Relaxed structures: amorphous Zn65Ga19Sn16 oxide

A learned potential made each cell by melting and quenching, and DFT then relaxed it at 0 K.

A cell of the glass, with its volume free (Ga8O54Sn7Zn28), relaxed in r2SCAN+rVV10:
97
Lattice="10.5982 0 0 0 10.5982 0 0 0 10.5982" pbc="T T T"
Ga 9.92 2.357 0.022
O 3.493 4.999 0.004
O 3.233 2.165 0.441
Zn 7.604 4.411 0.568
Zn 9.96 7.139 0.579
Zn 10.475 10.345 0.628
Ga 7.719 10.162 0.709
Sn 5.214 2.009 0.904
O 1.207 7.287 1.147
O 1.177 4.244 1.166
O 9.202 9.035 1.276
Ga 4.62 9.255 1.318
O 6.426 8.867 1.45
Zn 2.457 5.799 1.483
Zn 6.92 7.004 1.503
O 1.477 10.157 1.611
Ga 2.511 1.013 1.758
O 10.116 2.169 1.936
O 8.773 6.532 1.975
O 4.281 0.366 2.056
O 7.502 0.52 2.446
O 7.926 3.794 2.352
O 5.774 5.809 2.463
O 3.671 8.191 2.533
Ga 0.815 3.337 2.691
O 5.296 2.643 2.808
Zn 1.725 8.552 2.783
Zn 9.564 8.089 2.948
Sn 8.472 2.044 3.202
O 2.054 2.058 3.263
Zn 8.973 5.241 3.289
O 2.87 5.709 3.403
Zn 6.214 4.219 3.562
Zn 7.203 9.576 3.576
Sn 4.566 6.751 3.694
Zn 4.638 1.235 3.869
O 10.583 4.33 4.017
O 0.546 7.497 3.964
O 5.893 8.23 4.255
O 8.787 8.886 4.507
Zn 1.281 5.835 4.574
O 1.426 9.942 4.572
O 7.381 2.938 4.749
Zn 0.998 1.216 4.767
O 9.685 1.607 4.762
O 8.139 5.576 5.042
O 5.164 5.324 5.066
O 4.187 0.043 5.244
O 6.94 0.078 5.396
Zn 0.027 8.948 5.425
Zn 9.01 3.857 5.538
Zn 2.774 9.234 5.599
Zn 8.589 7.312 5.684
Zn 6.348 1.937 6.078
Zn 3.857 4.321 6.084
Sn 5.809 9.116 6.059
Zn 8.715 0.614 6.197
O 4.538 2.505 6.227
O 1.981 5.114 6.242
Zn 6.546 5.732 6.359
O 4.022 8.077 6.375
O 1.686 1.873 6.533
Ga 3.422 1.121 6.642
O 10.173 7.614 6.788
O 7.026 7.662 6.877
Zn 0.965 3.549 7.105
O 10.116 10.34 7.15
O 9.672 3.924 7.287
O 7.588 1.647 7.567
O 2.733 10.324 7.671
O 5.421 9.996 7.834
O 3.931 4.829 7.969
O 6.686 4.795 7.999
Ga 2.396 5.846 7.981
Zn 1.004 0.6 8.313
Zn 7.938 3.376 8.316
Sn 3.917 8.731 8.439
Sn 9.738 8.728 8.386
O 2.246 7.551 8.564
Zn 6.904 0.311 8.759
Zn 9.964 5.189 8.806
O 1.276 4.624 8.861
O 5.119 7.233 9.01
Zn 7.072 7.468 8.972
O 7.936 9.23 9.239
O 9.462 6.933 9.354
Sn 5.216 5.2 9.467
O 0.544 9.572 9.522
O 0.925 2.08 9.711
O 9.016 3.814 9.971
Ga 2.142 3.602 10.276
O 5.985 3.454 10.385
O 6.88 6.041 10.409
Zn 1.873 8.419 10.393
O 3.629 9.285 10.367
O 8.975 0.793 10.474
O 6.183 0.538 10.564

A cell of the glass, with its volume free (Ga8O54Sn7Zn28), relaxed in r2SCAN+rVV10:
97
Lattice="10.6748 0 0 0 10.6748 0 0 0 10.6748" pbc="T T T"
Sn 10.434 0.194 0.292
Sn 4.441 0.698 0.452
Zn 2.155 8.511 0.461
Zn 7.241 9.621 0.635
O 8.552 0.307 0.835
Zn 4.851 8.32 0.798
Ga 4.346 5.727 0.944
O 0.379 9.099 0.945
O 8.919 2.94 1.286
O 8.862 6.838 1.263
Zn 2.357 3.73 1.392
Zn 9.489 4.915 1.37
O 3.191 10.048 1.402
O 3.211 1.968 1.545
O 3.278 7.292 1.497
O 6.172 5.511 1.62
O 5.993 0.501 1.693
Zn 7.44 1.802 1.876
O 6.437 8.447 1.961
O 0.549 1 2.071
O 0.64 4.1 2.22
Zn 10.15 7.979 2.203
Ga 10.307 2.565 2.488
O 3.762 4.699 2.457
Sn 7.36 6.733 2.722
Sn 2.426 0.602 2.865
Zn 5.568 4.436 3.169
O 8.815 5.201 3.325
Zn 5.567 9.948 3.277
O 6.625 2.854 3.407
O 0.81 7.202 3.414
Zn 2.848 7.775 3.395
Zn 0.082 5.404 3.741
O 8.671 8.029 3.681
O 4.582 8.476 4.014
O 4.083 0.575 4.126
O 2.083 9.61 4.074
O 9.568 2.421 4.16
Zn 3.108 4.943 4.18
Zn 8.031 3.752 4.43
O 6.187 6.079 4.351
Zn 5.313 2.015 4.546
O 6.888 0.017 4.655
O 1.675 1.433 4.691
Zn 0.516 8.661 4.723
O 9.97 10.212 4.792
O 3.944 3.421 5.041
O 1.348 4.68 5.045
Sn 8.241 9.276 5.135
Ga 10.536 1.221 5.21
O 3.25 6.53 5.278
Sn 5.105 7.36 5.542
Ga 2.831 10.55 5.59
Zn 2.023 3.018 5.883
O 6.644 8.571 6.129
O 7.871 4.221 6.274
Ga 1.613 6.05 6.358
O 1.101 7.844 6.364
Ga 5.977 10.568 6.374
O 5.753 1.768 6.543
O 4.228 10.002 6.686
O 10.66 2.201 6.763
Zn 4.517 3.224 6.838
Zn 9.64 3.751 6.759
O 9.175 8.696 6.916
O 10.498 5.418 7.023
O 1.476 10.537 6.988
Zn 9.244 6.779 7.312
O 4.831 7.429 7.571
O 2.728 2.591 7.695
O 7.191 0.041 7.827
Ga 7.106 4.469 7.948
O 2.292 5.563 8.001
Sn 0.771 8.907 8.03
O 5.25 4.452 8.109
Zn 1.157 1.474 8.188
O 7.756 6.138 8.442
Zn 4.08 9.165 8.439
Ga 8.453 9.584 8.429
Zn 6.496 1.722 8.504
Zn 3.986 5.984 8.66
O 7.854 3.039 8.871
Zn 6.328 7.404 8.883
Zn 0.7 5.522 9.012
O 10.517 7.377 8.963
O 10.124 10.184 9.005
Zn 3.646 3.32 9.263
O 2.347 8.901 9.251
O 4.951 1.945 9.702
O 7.724 8.512 9.726
O 0.369 1.833 9.958
Zn 9.43 3.037 9.957
Zn 8.94 6.802 10.018
O 10.008 4.905 10.145
O 5.069 9.729 10.078
O 4.968 6.788 10.155
O 3.2 4.63 10.54

A cell of the glass, with its volume free (Ga8O54Sn7Zn28), relaxed in r2SCAN+rVV10:
97
Lattice="10.6842 0 0 0 10.6842 0 0 0 10.6842" pbc="T T T"
Zn 2.02 0.152 0.03
O 9.589 2.71 0.161
O 2.543 8.947 0.242
O 6.393 10.448 0.361
O 9.501 10.365 0.435
Zn 7.899 9.336 0.664
O 1.398 3.533 0.787
Zn 5.901 4.208 0.766
O 9.926 5.564 0.947
Sn 5.316 1.326 0.967
O 4.164 3.131 1.312
O 8.207 7.519 1.486
O 5.314 7.887 1.505
Ga 3.796 8.896 1.551
Sn 10.088 3.746 1.778
O 1.505 0.621 1.934
Ga 9.993 6.985 2.132
Zn 10.436 10.446 2.071
O 4.283 10.628 2.071
Ga 2.441 3.235 2.33
O 6.113 5.304 2.289
O 0.28 8.505 2.296
O 8.432 3.432 2.828
O 6.263 1.528 2.857
Sn 6.679 7.212 2.855
O 2.869 4.997 2.951
O 2.899 8.839 3.226
O 0.648 3.29 3.315
Ga 4.61 5.147 3.384
Sn 2.814 0.246 3.481
O 10.308 5.929 3.642
O 7.245 8.941 3.706
Zn 6.056 10.402 3.741
O 9.496 0.406 3.807
Zn 8.041 1.758 3.807
O 3.014 2.215 3.766
Ga 1.02 8.593 4.028
Zn 4.927 2.19 4.189
Zn 1.404 5.207 4.24
O 5.093 6.802 4.17
Zn 7.422 4.245 4.328
Zn 0.243 1.684 4.371
O 7.65 6.169 4.449
O 4.478 0.281 4.722
O 5.338 3.993 4.663
Zn 3.607 7.853 4.756
O 9.999 8.371 4.789
O 1.351 10.359 4.777
O 1.821 7.182 4.961
Ga 9.327 6.668 5.116
Sn 8.679 9.727 5.326
O 7.194 0.304 5.453
O 7.957 2.853 5.601
Zn 6.29 7.115 5.856
O 2.376 4.691 6.007
O 0.371 2.02 6.245
Zn 4.27 4.393 6.317
O 7.968 7.982 6.311
O 4.658 8.437 6.268
O 10.225 5.908 6.528
Zn 4.415 10.31 6.524
Zn 1.449 6.381 6.712
Zn 1.052 0.242 6.871
Zn 6.865 1.687 6.88
Zn 9.37 2.749 6.978
Zn 1.564 3.332 7.097
O 2.911 0.653 7.231
O 5.272 5.941 7.15
O 9.944 9.947 7.176
O 5.25 3.129 7.51
Ga 4.258 7.417 7.775
O 5.583 0.493 7.881
O 2.439 7.274 8.034
Zn 8.817 8.067 7.991
O 8.116 4.2 8.203
Ga 9.65 5.227 8.172
O 8.45 1.502 8.301
O 0.071 3.788 8.299
Zn 6.275 4.707 8.333
Sn 4.052 1.757 8.467
O 2.646 3.151 8.815
Sn 9.514 0.03 9.131
O 9.51 6.753 9.154
O 5.098 8.216 9.162
O 8.026 9.309 9.212
Zn 6.092 9.866 9.212
O 0.739 0.706 9.263
Zn 8.048 2.815 9.735
Zn 0.633 2.646 9.812
Zn 2.433 7.382 9.938
O 6.597 5.538 10.127
O 3.828 0.914 10.249
O 6.264 2.646 10.411
Zn 3.011 4.168 10.454
O 3.553 5.941 10.466
Zn 5.256 6.866 10.529
Zn 8.344 6.17 10.59

A cell of the glass, with its volume free (Ga8O54Sn7Zn28), relaxed in r2SCAN+rVV10:
97
Lattice="10.5193 0 0 0 10.5193 0 0 0 10.5193" pbc="T T T"
O 2.178 3.172 0.181
O 1.736 6.056 0.156
Zn 8.862 4.009 0.299
Zn 2.188 8.049 0.467
O 6.491 9.477 0.458
Zn 5.985 3.745 0.712
Sn 3.628 1.772 0.939
Zn 0.513 10.153 0.981
Ga 8.434 1.342 1.084
Zn 4.865 6.883 1.055
O 9.628 8.746 1.103
O 9.223 5.709 1.229
O 10.229 1.407 1.278
Ga 2.207 4.634 1.422
O 7.75 3.01 1.588
O 2.133 0.789 1.715
Zn 7.42 6.3 1.679
O 5.862 5.204 2.039
O 1.69 8.757 2.126
O 3.582 3.392 2.186
O 4.848 0.671 2.262
O 7.831 0.228 2.413
O 3.176 5.949 2.439
Sn 6.194 9.571 2.43
O 0.738 4.101 2.484
O 4.663 8.318 2.499
Zn 3.185 9.884 2.707
Zn 0.773 2.047 2.756
Ga 9.942 5.277 2.917
O 7.6 7.881 2.888
Ga 9.469 8.404 2.882
Zn 2.189 7.344 3.305
Zn 7.481 3.374 3.522
Sn 4.459 4.727 3.456
O 0.024 6.941 3.524
O 8.411 5.063 3.906
O 5.648 3.122 4.134
Ga 8.266 0.426 4.241
O 9.686 9.736 4.157
Zn 4.977 1.233 4.334
O 3.309 0.04 4.505
O 8.591 2.162 4.514
Zn 7.334 6.56 4.486
O 6.469 10.44 4.595
O 0.888 1.955 4.678
O 5.509 5.792 4.871
O 3.259 4.244 5.096
O 2.355 7.611 5.182
Zn 2.588 2.181 5.297
Zn 0.563 6.609 5.416
Zn 10.006 2.95 5.555
O 7.084 7.941 5.797
Ga 2.995 9.276 5.765
Zn 5.169 3.905 5.901
Zn 10.449 9.71 5.907
O 0.236 4.79 6.127
Zn 5.17 7.257 6.072
O 4.192 1.893 6.227
Zn 2.229 4.953 6.551
O 10.158 7.8 6.559
Zn 6.326 10.055 6.552
O 4.536 9.031 6.758
O 1.613 9.833 6.909
O 8.771 10.089 6.904
O 9.066 2.814 7.343
Sn 8.307 7.976 7.386
Zn 9.322 4.785 7.524
O 7.799 5.951 7.595
O 5.659 3.802 7.714
O 6.11 1.08 7.908
O 2.656 3.453 7.902
O 1.962 6.333 7.927
O 4.821 6.527 7.866
Zn 9.253 0.928 8.138
Sn 4.404 2.213 8.21
Zn 0.769 7.867 8.198
Zn 7.347 2.666 8.257
O 6.815 8.945 8.375
Ga 1.856 0.006 8.612
O 0.561 1.328 8.676
Zn 4.972 8.441 8.663
Sn 6.239 5.527 8.885
Sn 1.101 3.162 9.088
O 9.411 7.655 9.123
Ga 3.275 6.146 9.199
O 3.353 0.803 9.257
O 10.183 4.462 9.388
Zn 6.514 0.159 9.55
O 7.3 4.042 9.696
O 1.226 9.181 9.667
O 8.176 1.194 9.775
O 3.828 7.802 10.046
O 4.535 5.133 10.115
O 5.117 2.299 10.248
Zn 10.349 6.403 10.299
O 6.724 6.824 10.42
Zn 8.051 8.392 10.444

A cell of the glass, with its volume free (Ga8O54Sn7Zn28), relaxed in r2SCAN+rVV10:
97
Lattice="10.77 0 0 0 10.77 0 0 0 10.77" pbc="T T T"
O 5.37 2.744 0.298
Zn 1.009 7.939 0.364
O 2.884 8.357 0.431
Ga 1.106 1.295 0.62
O 10.402 9.343 0.687
Zn 3.232 10.139 1.042
O 1.126 3.122 1.112
O 5.16 10.309 1.217
Zn 3.937 7.097 1.31
Sn 5.092 4.336 1.428
O 9.293 4.399 1.425
O 3.257 5.233 1.428
Ga 9.208 6.163 1.64
Zn 5.335 1.405 1.755
O 9.817 1.383 1.758
O 8.112 9.959 1.811
O 1.801 0.248 1.942
O 0.039 7.115 1.983
Ga 9.559 8.712 2.255
Zn 6.374 9.153 2.324
Zn 2.435 3.84 2.488
Sn 10.301 3.187 2.553
O 8.193 7.368 2.635
O 4.112 2.86 2.7
O 6.47 4.784 2.745
O 5.207 7.569 2.729
Zn 8.363 0.862 2.899
O 6.563 1.534 3.262
Zn 1.452 10.219 3.6
Zn 6.668 6.481 3.69
Zn 7.094 3.371 3.844
O 1.073 3.62 3.766
Zn 0.87 7.366 3.796
O 2.455 8.481 3.777
O 10.498 9.234 3.776
O 9.049 3.15 4.12
O 5.85 9.582 4.2
Zn 3.407 2.229 4.409
Sn 4.285 8.3 4.531
O 2.086 0.875 4.711
O 10.591 6.128 4.741
Ga 6.454 0.394 4.94
O 8.317 0.609 4.88
O 4.458 6.427 5.103
Zn 9.502 9.973 5.213
Zn 0.691 4.553 5.403
O 4.9 1.341 5.501
O 7.427 6.292 5.477
O 6.85 3.443 5.837
Zn 9.238 6.874 5.774
Zn 8.835 2.345 5.85
O 3.567 3.614 5.88
Ga 1.291 1.075 6.315
Ga 3.676 5.493 6.448
O 4.059 9.094 6.393
O 8.839 8.661 6.478
Ga 5.17 3.022 6.601
O 0.061 10.493 6.593
O 0.482 2.707 6.694
Ga 7.027 5.101 6.786
O 1.81 5.382 6.786
O 6.511 10.653 6.94
Sn 4.459 0.17 7.144
O 5.3 4.795 7.477
O 2.612 0.878 7.583
O 8.568 2.182 7.681
O 10.378 6.947 7.704
Zn 7.403 9.118 7.733
Zn 1.782 3.686 7.815
Sn 10.363 9.01 7.865
O 3.589 6.621 8.125
O 5.181 1.932 8.15
Zn 4.532 8.212 8.218
Zn 1.669 6.834 8.263
Zn 7.087 1.342 8.426
O 7.946 5.467 8.355
Zn 10.183 2.277 8.585
O 1.339 8.814 8.758
O 8.91 9.587 9.034
O 4.339 10.024 8.957
O 0.048 4.005 9.122
O 6.321 8.248 9.094
Zn 2.328 10.377 9.131
Zn 4.404 5.223 9.241
Sn 9.801 5.703 9.196
O 2.98 3.881 9.327
Zn 4 2.235 9.745
Zn 6.982 6.583 9.853
O 10.653 0.985 9.959
O 0.871 6.276 10.053
O 7.284 0.579 10.199
Zn 5.878 9.956 10.195
O 2.718 0.963 10.433
Zn 1.557 4.524 10.573
O 8.762 6.629 10.631
O 5.436 5.811 10.767
Sn 9.094 10.685 10.763

A cell of the glass, with its volume free (Ga8O54Sn7Zn28), relaxed in r2SCAN+rVV10:
97
Lattice="10.6696 0 0 0 10.6696 0 0 0 10.6696" pbc="T T T"
O 6.396 0.397 0.15
Sn 10.453 1.178 0.062
Zn 6.21 5.439 0.075
Zn 8.414 7.634 0.077
Zn 1.284 8.861 0.436
O 2.191 7.139 0.633
O 4.417 5.662 0.701
Zn 8.58 4.172 0.798
O 9.113 0.111 0.942
Zn 3.319 0.736 1.031
O 7.761 6.008 1.057
O 5.247 8.276 1.083
O 2.117 4.055 1.237
Zn 6.049 2.155 1.291
O 10.036 2.796 1.289
O 1.431 1.216 1.481
Ga 3.708 7.306 1.747
O 7.85 8.608 1.765
Sn 6.194 9.893 1.875
O 7.584 3.128 2.127
Ga 3.676 4.582 2.08
O 4.83 0.725 2.227
Ga 1.021 3.031 2.295
O 0.404 8.975 2.287
Sn 9.284 9.802 2.643
O 4.873 3.355 2.74
Zn 7.265 6.988 2.669
O 3.159 8.702 2.884
O 7.508 0.299 3.097
O 3.496 6.036 3.195
Sn 8.932 2.278 3.307
Zn 1.359 0.647 3.404
Zn 6.493 4.041 3.534
O 10.067 0.693 3.697
O 10.467 3.513 3.739
Ga 1.479 8.467 3.698
O 2.209 2.425 3.761
O 5.961 8.753 3.823
Zn 4.091 1.973 3.994
O 7.21 5.701 3.976
O 8.919 8.652 4.344
Ga 4.131 9.261 4.38
O 1.899 10.024 4.645
O 7.454 2.607 4.747
Zn 6.573 0.845 4.755
O 0.819 7.167 4.809
O 4.677 0.263 4.917
Zn 3.087 6.263 5.117
Ga 7.247 9.015 5.188
Zn 1.014 3.116 5.251
Zn 6.507 5.984 5.664
O 3.619 8.092 5.671
O 4.712 2.588 5.883
Sn 9.904 7.74 5.883
O 2.018 4.67 5.98
O 4.71 5.668 6.159
O 7.638 7.558 6.328
O 7.215 10.474 6.275
Zn 1.287 10.501 6.404
O 0.62 1.636 6.462
Zn 6.579 2.887 6.511
Zn 3.707 4.009 6.642
Zn 4.541 0.807 6.839
O 10.589 9.216 6.986
O 7.057 4.614 7.092
O 9.863 3.837 7.302
Zn 0.813 5.085 7.4
O 9.963 6.435 7.39
Zn 3.801 8.697 7.438
O 2.996 10.503 7.486
Ga 10.282 2.157 7.886
Zn 5.278 5.81 8.044
O 6.023 1.682 8.096
Zn 6.93 8.095 8.093
Sn 8.59 5.153 8.212
O 5.651 9.553 8.411
O 4.207 4.219 8.557
O 4.184 7.342 8.758
Zn 10.134 9.032 8.84
Sn 7.212 0.209 8.965
O 8.975 1.313 8.97
O 7.031 6.353 9.043
Zn 2.369 0.428 9.209
O 1.632 5.151 9.16
O 8.194 9.114 9.193
O 0.851 2.201 9.326
Ga 5.076 2.791 9.324
Zn 3.13 6.169 9.844
O 0.633 10.264 9.782
O 9.499 4.802 9.92
Zn 2.226 3.46 9.961
Zn 4.626 8.91 9.985
O 3.569 1.973 10.057
Zn 0.384 6.029 10.328
O 10.281 7.73 10.315
O 6.322 3.464 10.477
O 3.083 9.842 10.598
